Relaxed structures from a DFT study of randomly placed Ti atoms on Si sites in TiSi2 (Fddd); 6.2 per 100 lattice sites, or 9% of the Si sites

They can include metastable forms, forms that only their symmetry keeps from distorting, and reference structures, such as a clean host or a free molecule. Many lattices were held, and may come from another functional. Learned potentials proposed many of the starting structures, and made any amorphous part.

A periodic cell (127 Si and 83 Ti atoms), relaxed in PBEsol with the lattice free:
210
Lattice="-4.7611 -12.2479 4.286 4.7913 4.1206 13.0015 -11.942 8.1973 4.3339" pbc="T T T"
Ti -3.561 -2.061 2.119
Si -1.183 -0.71 2.148
Si -3.542 0.696 2.105
Si -1.184 -3.393 2.158
Ti -4.834 -8.148 4.188
Si -2.362 -1.362 4.241
Si -7.175 -1.311 4.236
Ti -4.791 -0.018 4.185
Ti -7.162 4.141 4.208
Si -4.743 -10.864 4.318
Si -2.451 -6.878 4.328
Si -4.793 -5.386 4.296
Ti -7.09 -4.063 4.282
Ti -2.391 -4.092 4.31
Si -4.747 -2.691 4.307
Ti 0.031 -0.023 4.313
Si -2.403 1.277 4.34
Si -7.101 1.412 4.311
Si -4.769 2.717 4.26
Si -9.545 2.817 4.315
Si -9.54 5.432 4.359
Ti -3.587 -8.765 6.44
Si -5.93 -7.471 6.428
Si -10.647 -7.402 6.387
Si -8.38 -3.447 6.409
Ti -5.997 -2.01 6.45
Si -8.415 -0.772 6.39
Si -13.174 -0.7 6.435
Ti -3.554 -0.684 6.441
Si -5.861 0.683 6.38
Si -8.316 4.704 6.426
Ti -5.957 6.014 6.394
Ti -5.992 -10.236 6.463
Si -8.314 -8.906 6.453
Ti -3.557 -5.997 6.472
Si -5.964 -4.772 6.493
Si -1.186 -4.796 6.48
Si -10.679 -4.708 6.451
Si -3.581 -3.336 6.474
Ti -10.776 -2.016 6.478
Ti -1.147 -2.039 6.466
Si -10.764 0.748 6.464
Si -1.216 0.681 6.487
Ti -13.152 2.048 6.497
Ti -8.424 1.962 6.48
Ti -3.525 2.097 6.459
Ti 1.219 2.061 6.49
Ti -6.014 3.305 6.511
Si -1.131 3.348 6.534
Si -10.746 3.4 6.466
Si -3.607 4.763 6.503
Ti -10.711 6.185 6.508
Ti -8.273 -6.153 6.552
Si 1.172 -0.593 6.56
Si -8.324 7.38 6.58
Ti -12.005 0.052 8.53
Ti -7.164 0.081 8.479
Si -4.775 -9.518 8.641
Ti -7.125 -8.179 8.63
Ti -2.393 -8.106 8.62
Si -9.524 -6.92 8.616
Si -4.729 -6.859 8.602
Si -11.868 -5.33 8.622
Si -2.378 -5.341 8.641
Ti -9.492 -4.104 8.578
Ti -4.77 -4.055 8.649
Si -7.161 -2.719 8.569
Si -11.909 -2.614 8.613
Si -2.407 -2.643 8.628
Si -9.58 -1.407 8.606
Si -14.345 -1.332 8.564
Si -4.749 1.39 8.569
Si -11.951 2.8 8.609
Si -11.939 5.445 8.639
Si -2.401 5.396 8.642
Si -7.118 -5.394 8.661
Ti -14.294 -4.073 8.672
Ti 0.009 -4.057 8.657
Si -4.791 -1.295 8.676
Si 0.018 -1.283 8.684
Ti -2.386 0.039 8.688
Si -9.657 1.265 8.69
Ti 0.02 1.44 8.683
Si 2.402 2.723 8.672
Si -7.256 2.79 8.737
Si -2.347 2.769 8.715
Ti -9.622 4.071 8.659
Ti 0.019 4.208 8.672
Ti -7.221 5.514 8.665
Si -9.551 6.851 8.73
Ti -4.742 4.1 8.754
Ti -10.786 -3.548 10.721
Ti -13.157 -2.033 10.729
Ti -8.348 -2.038 10.701
Si -6.055 -0.576 10.701
Si -3.51 -7.425 10.781
Ti -5.957 -6.119 10.796
Ti -1.178 -6.002 10.79
Si -8.385 -4.821 10.766
Si -3.574 -4.77 10.788
Si -15.523 -3.283 10.788
Si -6.015 -3.302 10.815
Si -1.19 -3.312 10.812
Ti -3.585 -1.984 10.819
Si -1.144 -0.611 10.816
Ti -10.68 -0.547 10.765
Si -13.119 0.684 10.772
Si -3.583 0.755 10.79
Ti -10.794 2.184 10.823
Ti -5.884 2.188 10.85
Si 1.194 3.348 10.785
Si -8.319 3.655 10.818
Si -1.194 4.841 10.832
Si -10.741 4.915 10.849
Ti -3.557 6.178 10.796
Ti 1.22 -2.02 10.853
Si 1.215 0.711 10.889
Ti -8.237 1.039 10.888
Ti -1.19 2.083 10.902
Si -3.561 3.429 10.872
Si -6.013 4.947 10.914
Ti -5.949 7.615 10.871
Si -8.303 9.013 10.896
Ti -8.409 6.253 10.964
Si -2.302 -6.865 12.931
Si -9.659 -5.388 12.859
Si -4.753 -5.342 12.944
Si -9.63 -2.592 12.881
Si -11.895 -1.302 12.891
Ti -4.733 0.029 12.903
Si 0.023 -5.368 12.972
Ti -7.187 -4.155 12.956
Ti -2.398 -4.045 12.956
Ti -11.968 -3.929 12.988
Si -4.815 -2.7 12.957
Si -0.005 -2.726 12.969
Si -14.33 -2.588 12.951
Ti -7.211 -1.371 12.972
Si -2.387 -1.305 12.984
Ti 0.022 0.004 13.013
Si -11.949 1.29 12.986
Si -2.374 1.334 12.959
Si 2.418 1.335 12.996
Si -9.533 2.769 13
Si -4.75 2.777 13.015
Si 0.047 2.751 12.987
Ti -2.367 4.115 12.983
Ti 2.412 4.083 12.974
Si 0.034 5.399 12.962
Si -4.778 5.526 12.983
Si -2.381 6.888 12.975
Si -7.122 9.563 12.995
Ti -9.557 0.1 13.121
Si -7.081 1.319 13.119
Ti -7.146 4.026 13.075
Si -9.542 5.437 13.059
Si -7.101 6.833 13.098
Ti -9.496 8.187 13.058
Ti -4.711 8.25 13.095
Ti -3.557 -6.116 15.089
Si -5.952 -4.792 15.104
Si -1.198 -4.789 15.081
Si 1.206 -3.354 15.097
Si -8.348 -3.291 15.124
Si -3.61 -3.29 15.14
Ti -5.971 -2.072 15.125
Ti -1.176 -2.012 15.137
Si -3.575 -0.597 15.123
Ti -13.053 -0.534 15.1
Si -5.882 0.567 15.132
Si -1.171 0.742 15.11
Ti -3.51 2.094 15.058
Si -1.161 3.402 15.092
Si -3.528 4.85 15.127
Ti -1.151 6.163 15.092
Si -1.166 -7.425 15.155
Ti -10.673 -1.888 15.176
Si 1.215 -0.688 15.167
Si -8.305 -0.601 15.22
Ti -8.361 2.124 15.205
Si -10.742 3.442 15.153
Si -5.874 3.362 15.212
Si -8.326 4.852 15.178
Ti -5.925 6.135 15.212
Si -8.321 7.502 15.209
Si -3.547 7.459 15.165
Si -5.945 8.898 15.21
Ti -8.321 10.252 15.199
Si -10.751 0.809 15.261
Si -2.359 -5.384 17.255
Ti -4.742 -4.151 17.27
Si -7.12 -2.694 17.292
Si -2.388 -2.718 17.324
Ti -4.732 -1.419 17.296
Ti -4.769 1.544 17.269
Si -7.125 2.827 17.333
Ti -9.533 4.133 17.297
Ti -4.748 4.268 17.297
Si -7.174 5.478 17.336
Si -9.535 6.881 17.346
Ti -7.15 8.22 17.346
Si -9.478 -1.249 17.372
Ti -11.881 0.03 17.419
Ti -7.165 0.077 17.354
Si -9.516 1.392 17.357
Si -7.142 10.961 17.357
Ti -10.751 2.088 19.447
Ti -8.302 -2 19.502
Si -10.694 -0.666 19.535
Si -8.319 0.749 19.528

A periodic cell (127 Si and 83 Ti atoms), relaxed in PBEsol with the lattice free:
210
Lattice="-11.9429 -4.0991 0.0832 2.3145 -12.2544 8.631 -2.4743 8.1889 13.0193" pbc="T T T"
Si -1.172 -3.329 2.045
Ti -10.737 -6.115 2.179
Si -8.392 -4.783 2.21
Si -10.765 -3.356 2.21
Si -5.937 -3.244 2.208
Ti -8.37 -2.013 2.188
Si -1.158 -0.676 2.196
Si -5.955 -0.643 2.243
Ti -3.525 -2.031 2.266
Si -7.11 -6.871 4.247
Si -0.023 -5.379 4.176
Ti -2.335 -3.891 4.222
Ti -9.663 -8.16 4.324
Si -9.576 -5.42 4.347
Si -9.527 -2.766 4.348
Si 0.021 -2.732 4.266
Si -7.144 -1.332 4.304
Ti -4.769 0.072 4.336
Si -2.364 1.366 4.304
Ti -2.308 -6.597 4.41
Ti -7.134 -4.15 4.351
Ti -11.909 -4.073 4.416
Si -4.741 -2.689 4.363
Si -11.87 -1.284 4.431
Si -2.391 -1.266 4.384
Ti -4.733 -8.099 4.453
Si -4.676 -5.364 4.478
Ti -8.331 -6.214 6.4
Ti 1.067 -6.2 6.448
Si -1.318 -4.885 6.397
Si -1.235 0.661 6.432
Ti -3.557 2.004 6.414
Si -8.403 -11.531 6.509
Si -3.524 -9.033 6.495
Si 1.137 -8.986 6.519
Si -10.839 -7.536 6.487
Si -8.364 -3.4 6.501
Ti -6.056 -2.091 6.454
Ti -1.195 -2.112 6.485
Si -3.672 -0.854 6.457
Si -8.367 -0.723 6.459
Si -1.163 3.4 6.484
Ti -5.987 -10.335 6.558
Si -6.077 -7.69 6.602
Si -1.255 -7.604 6.565
Si -10.745 -4.921 6.599
Si -6.006 -4.884 6.583
Ti -3.641 -3.617 6.57
Ti -10.773 -2.211 6.551
Ti -10.701 0.539 6.577
Si -5.887 0.568 6.576
Si -8.623 -8.795 6.714
Ti -3.715 -6.413 6.695
Ti -2.46 0.024 8.538
Ti -0.189 -4.09 8.602
Si -9.657 -1.247 8.644
Si -2.481 2.796 8.567
Si -9.654 -14.955 8.745
Ti -2.522 -13.69 8.695
Si -7.263 -13.569 8.687
Ti -4.899 -12.278 8.682
Ti -9.625 -12.184 8.703
Ti -0.077 -12.228 8.709
Si -7.231 -10.884 8.712
Si -2.536 -10.921 8.724
Si -0.047 -9.556 8.654
Si -9.725 -9.479 8.745
Ti -4.895 -9.457 8.711
Ti -2.428 -8.176 8.738
Si -0.109 -6.841 8.655
Ti -9.646 -6.736 8.693
Si -7.311 -5.436 8.7
Si -2.53 -5.392 8.679
Ti -9.623 -3.944 8.708
Si -7.196 -2.748 8.689
Ti -4.881 -1.305 8.723
Ti -7.307 0.05 8.712
Ti -4.925 1.693 8.674
Si -12.019 -5.462 8.773
Ti -4.92 -4.194 8.806
Si -12.08 -2.836 8.751
Si -2.537 -2.666 8.791
Ti -12.051 -0.029 8.802
Si -9.649 1.374 8.807
Ti -7.296 -8.164 8.851
Si -4.906 -6.847 8.85
Si -7.217 2.852 8.869
Si -3.763 0.591 10.737
Si -3.764 3.284 10.729
Si -8.44 -12.938 10.834
Si -1.275 -11.574 10.82
Si -5.991 -11.481 10.827
Ti 1.143 -10.175 10.837
Si 1.125 -7.429 10.801
Ti -1.282 -6.097 10.822
Ti -8.507 -2.089 10.826
Ti -1.326 2.159 10.776
Ti -3.635 6.006 10.812
Ti -8.442 -10.182 10.868
Ti -3.634 -10.197 10.94
Si -1.245 -8.875 10.853
Si -10.848 -8.782 10.873
Si -3.696 -7.531 10.895
Ti -6.09 -6.089 10.938
Si -8.538 -4.841 10.858
Si -3.662 -4.804 10.911
Si -10.925 -3.399 10.912
Si -6.053 -3.323 10.878
Si -1.299 -3.34 10.856
Si -10.833 -0.735 10.874
Si -6.104 -0.72 10.926
Ti -1.377 -0.613 10.852
Si -8.495 0.682 10.906
Si -13.199 0.757 10.904
Ti -10.851 2.057 10.94
Ti -6.113 4.571 10.871
Si -6.056 -8.827 10.993
Si -8.492 -7.451 10.978
Ti -10.876 -6.116 10.98
Ti -3.708 -2.088 11.016
Ti -6.138 1.852 11.033
Si -8.462 3.32 10.994
Ti -7.189 -12.247 12.906
Si -0.082 -5.408 12.947
Si -2.463 1.274 12.881
Ti -2.526 4.096 12.903
Si -9.6 -10.906 13.001
Si -2.45 -9.451 13.008
Ti -0.062 -8.147 12.953
Si -2.466 -6.798 12.988
Ti -7.282 -4.113 13.017
Ti -2.495 -4.059 13.028
Si -9.635 -2.694 13.043
Si -0.135 -2.674 13.012
Si -7.306 -1.397 12.992
Si -12.05 -1.309 13.006
Ti -9.706 0.004 12.998
Si -4.92 2.844 12.979
Si -9.643 5.436 13.032
Si -2.541 6.898 12.965
Si -4.83 -10.91 13.08
Si -7.256 -9.568 13.108
Ti -9.649 -8.183 13.097
Ti -4.854 -8.163 13.108
Si -7.267 -6.852 13.084
Si -9.653 -5.418 13.101
Si -4.874 -5.407 13.056
Si -4.915 -2.729 13.076
Si -2.49 -1.336 13.109
Ti -4.893 0.04 13.058
Si -12.048 1.339 13.065
Si -9.706 2.786 13.098
Ti -12.039 4.117 13.074
Si -4.966 5.489 13.051
Ti -12.009 -4.064 13.152
Si -7.337 1.226 13.192
Ti -7.306 3.972 13.173
Ti -3.645 2.045 15.021
Si -1.237 -7.422 15.069
Si -1.264 -4.768 15.117
Si -13.244 -0.697 15.127
Si -1.319 0.732 15.147
Ti -10.839 -10.189 15.175
Si -3.609 -8.926 15.203
Si -10.819 -7.453 15.21
Si -6.059 -7.452 15.237
Ti -8.447 -6.109 15.226
Ti -3.649 -6.113 15.164
Si -6.082 -4.761 15.199
Si -3.669 -3.358 15.201
Si -8.484 -3.327 15.2
Ti -10.911 -2.069 15.157
Ti -6.032 -2.046 15.204
Ti -1.285 -2.024 15.187
Ti -8.418 -0.62 15.238
Si -3.692 -0.639 15.216
Si -10.793 0.639 15.209
Ti -8.428 2.234 15.246
Ti -5.986 -10.207 15.277
Si -8.423 -8.945 15.253
Si -10.851 -4.802 15.258
Si -6.047 0.689 15.269
Si -5.969 3.313 15.265
Ti -2.465 -7.92 17.197
Ti -0.072 -4.049 17.218
Si -0.069 -6.816 17.251
Si -4.857 -6.717 17.296
Si -7.271 -5.347 17.34
Ti -4.926 -3.968 17.337
Si -2.498 -2.675 17.302
Si -7.383 -2.554 17.305
Si -9.64 -9.547 17.353
Ti -7.245 -8.134 17.406
Si -9.659 -6.806 17.371
Si -12.088 -5.43 17.44
Si -2.476 -5.299 17.358
Ti -9.676 -4.085 17.388
Si -12.047 -2.717 17.36
Si -4.83 -1.192 17.378
Ti -2.452 0.056 17.361
Ti -9.822 -1.237 17.62
Ti -6.145 -6.157 19.437
Si -10.912 -8.868 19.501
Si -8.519 -7.473 19.534
Si -8.509 -4.858 19.519
Si -3.687 -4.942 19.507
Ti -1.323 -3.523 19.476
Ti -3.709 -2.143 19.525
Ti -10.864 -6.123 19.559
Si -6.068 -3.481 19.606

A periodic cell (127 Si and 83 Ti atoms), relaxed in PBEsol with the lattice free:
210
Lattice="-11.9472 -0.0143 -4.3407 -2.3948 -12.2416 8.6543 -2.3741 8.174 13.0053" pbc="T T T"
Si -8.309 -0.752 -2.2
Si -10.743 0.702 -2.171
Ti -10.775 -2.053 -2.11
Ti -9.535 -4.089 -0.04
Si -11.976 -2.833 -0.001
Si -7.183 -2.791 0.023
Si -9.55 -1.307 -0.041
Si -4.787 -1.267 0.011
Ti -11.946 0.001 -0.033
Ti -2.385 0.031 0.04
Si -9.557 1.35 -0.043
Ti -7.199 -0.092 0.067
Ti -13.08 -5.023 2.019
Si -13.152 -7.589 2.096
Ti -10.651 -6.167 2.08
Si -8.352 -4.769 2.134
Si -10.774 -3.416 2.112
Ti -13.153 -2.062 2.098
Ti -8.381 -2.019 2.115
Si -10.778 -0.768 2.107
Si -13.144 0.68 2.118
Si -8.335 0.795 2.112
Ti -10.788 2.033 2.137
Si -5.969 -3.368 2.167
Ti -3.588 -2.056 2.16
Si -5.968 -0.711 2.214
Si -1.203 -0.746 2.179
Si -3.62 0.725 2.193
Si -13.15 3.371 2.189
Ti -5.952 2.056 2.315
Si -11.933 -9.46 4.239
Si -12.058 -6.679 4.186
Ti -2.424 -4.063 4.231
Ti -9.595 0.038 4.192
Ti -9.612 -8.151 4.266
Si -7.163 -6.86 4.306
Si -9.54 -5.426 4.295
Si -4.816 -5.388 4.283
Ti -7.173 -4.107 4.307
Ti -11.86 -4.036 4.309
Si -4.79 -2.752 4.31
Si -9.522 -2.674 4.303
Si -11.94 -1.363 4.273
Si -7.192 -1.357 4.275
Si -2.418 -1.324 4.305
Si -12.003 1.286 4.318
Si -9.602 2.805 4.254
Ti -11.961 4.085 4.296
Ti -4.803 0.018 4.365
Si -7.233 1.302 4.378
Si -2.435 1.319 4.375
Si -4.81 2.797 4.427
Ti -7.2 4.11 4.371
Ti -10.827 -10.211 6.375
Si -13.195 -8.928 6.431
Ti -3.667 -6.182 6.369
Si -10.764 0.661 6.43
Ti -8.442 2.189 6.393
Si -13.162 4.767 6.413
Ti -8.375 -11.571 6.493
Si -8.357 -8.933 6.495
Si -3.623 -8.893 6.499
Si -10.698 -7.537 6.529
Si -6.012 -7.513 6.47
Ti -13.104 -6.25 6.546
Ti -8.378 -6.114 6.483
Si -10.731 -4.823 6.459
Si -5.98 -4.78 6.464
Si -3.468 -3.518 6.55
Si -8.375 -3.314 6.478
Ti -10.721 -2.055 6.495
Ti -5.935 -2.068 6.461
Si -3.594 -0.774 6.464
Ti -13.132 -0.639 6.483
Ti -8.368 -0.558 6.455
Ti -3.615 2.019 6.535
Ti -13.132 2.095 6.463
Si -10.8 3.411 6.486
Si -6.023 3.414 6.517
Si -8.394 4.843 6.55
Ti -5.926 -10.188 6.637
Ti -13.061 -3.575 6.611
Si -6.02 0.733 6.557
Si -14.409 -9.45 8.614
Ti -2.363 -8.134 8.559
Si -4.711 -6.744 8.602
Si -7.17 -5.436 8.638
Si -4.729 -1.357 8.616
Ti -2.43 0.023 8.555
Si -14.257 1.262 8.603
Si -9.495 1.259 8.566
Si -11.923 2.77 8.644
Si -2.405 2.776 8.647
Ti -14.336 4.064 8.63
Ti -11.992 5.464 8.594
Ti -9.375 6.705 8.563
Si -2.386 -10.919 8.661
Ti -9.604 -9.579 8.679
Ti -12.016 -8.12 8.661
Ti -7.115 -8.136 8.706
Si -9.565 -6.869 8.666
Si -14.412 -6.826 8.72
Si -12.019 -5.345 8.652
Ti -2.446 -5.156 8.699
Ti -9.561 -4.129 8.661
Ti -4.87 -4.029 8.687
Si -7.194 -2.731 8.65
Si -11.965 -2.609 8.705
Si -2.233 -2.579 8.717
Si -14.271 -1.426 8.678
Si -9.557 -1.381 8.682
Ti -7.147 -0.167 8.674
Ti -11.87 0.065 8.73
Si -4.798 1.277 8.748
Ti -7.167 2.497 8.69
Ti -9.519 3.976 8.69
Ti -4.774 4.069 8.684
Si -7.163 5.242 8.733
Si -2.413 5.421 8.691
Si -14.306 6.815 8.712
Si -7.266 -10.859 8.774
Si -4.743 -9.415 8.778
Ti -14.393 -4.069 8.814
Ti -3.612 -7.579 10.822
Si -8.415 -7.499 10.827
Si -13.174 -7.432 10.819
Ti -10.773 -6.069 10.797
Ti -6.017 -6.086 10.837
Si -8.344 -4.779 10.822
Si -10.749 -3.355 10.806
Ti -3.582 -2.137 10.833
Si -10.703 -0.721 10.822
Si -3.548 0.625 10.842
Si -13.112 0.687 10.819
Si -8.26 0.719 10.791
Ti -10.682 2.014 10.787
Si -3.551 3.348 10.818
Si -13.059 3.439 10.753
Si -10.672 4.803 10.822
Ti -3.603 -10.314 10.859
Si -5.967 -8.86 10.936
Si -10.777 -8.808 10.861
Si -13.154 -4.78 10.864
Si -5.963 -3.378 10.918
Ti -13.136 -2.054 10.885
Ti -8.367 -2.043 10.853
Ti -5.932 -0.673 10.86
Ti -5.876 2.094 10.947
Si -8.287 3.368 10.897
Si -5.936 4.772 10.862
Ti -8.294 6.065 10.931
Ti -3.58 6.15 10.863
Si -5.974 7.481 10.876
Si -3.534 -4.894 10.976
Si -14.229 2.738 12.837
Si -11.957 -6.798 12.948
Ti -11.958 -4.038 12.95
Si -11.932 -1.285 12.946
Ti -9.528 0.036 12.942
Si -11.891 1.348 12.918
Si -7.207 -6.821 13.025
Si -4.795 -5.459 13.032
Si -14.363 -5.394 12.976
Si -9.574 -5.398 12.972
Ti -7.182 -4.083 13.044
Si -14.338 -2.735 13.017
Si -9.528 -2.726 12.974
Si -4.809 -2.655 13.049
Ti -14.313 0.043 12.966
Si -7.121 1.316 12.984
Si -9.525 2.763 12.981
Si -4.734 2.813 13.03
Ti -7.142 4.112 13.031
Si -4.745 5.443 13.018
Ti -4.844 -8.161 13.117
Si -7.151 -1.357 13.064
Ti -4.727 0.045 13.084
Ti -13.145 -6.101 15.043
Si -10.749 -4.701 15.036
Ti -10.754 -1.983 15.029
Si -13.116 -0.709 15.089
Si -8.336 -0.641 15.095
Ti -3.534 2.022 15.094
Ti -8.342 2.055 15.132
Si -5.964 3.353 15.143
Si -3.56 4.78 15.141
Si -6.024 -7.422 15.202
Ti -8.39 -6.057 15.189
Ti -3.618 -6.09 15.209
Si -15.5 -4.82 15.201
Si -5.987 -4.762 15.211
Si -13.085 -3.39 15.163
Si -8.401 -3.273 15.175
Ti -15.518 -2.052 15.161
Ti -5.964 -2.021 15.235
Si -3.549 -0.716 15.182
Si -10.685 0.68 15.152
Si -5.966 0.711 15.159
Si -3.617 -3.336 15.254
Si -11.804 -2.765 17.219
Ti -9.496 -4.169 17.261
Ti -14.312 -4.004 17.322
Ti -9.492 -1.398 17.298
Ti -7.102 0.057 17.321
Si -4.715 1.43 17.288
Si -7.164 -5.409 17.361
Ti -4.8 -4.066 17.389
Si -7.184 -2.725 17.409
Si -4.759 -1.294 17.362
Si -5.975 -3.343 19.536
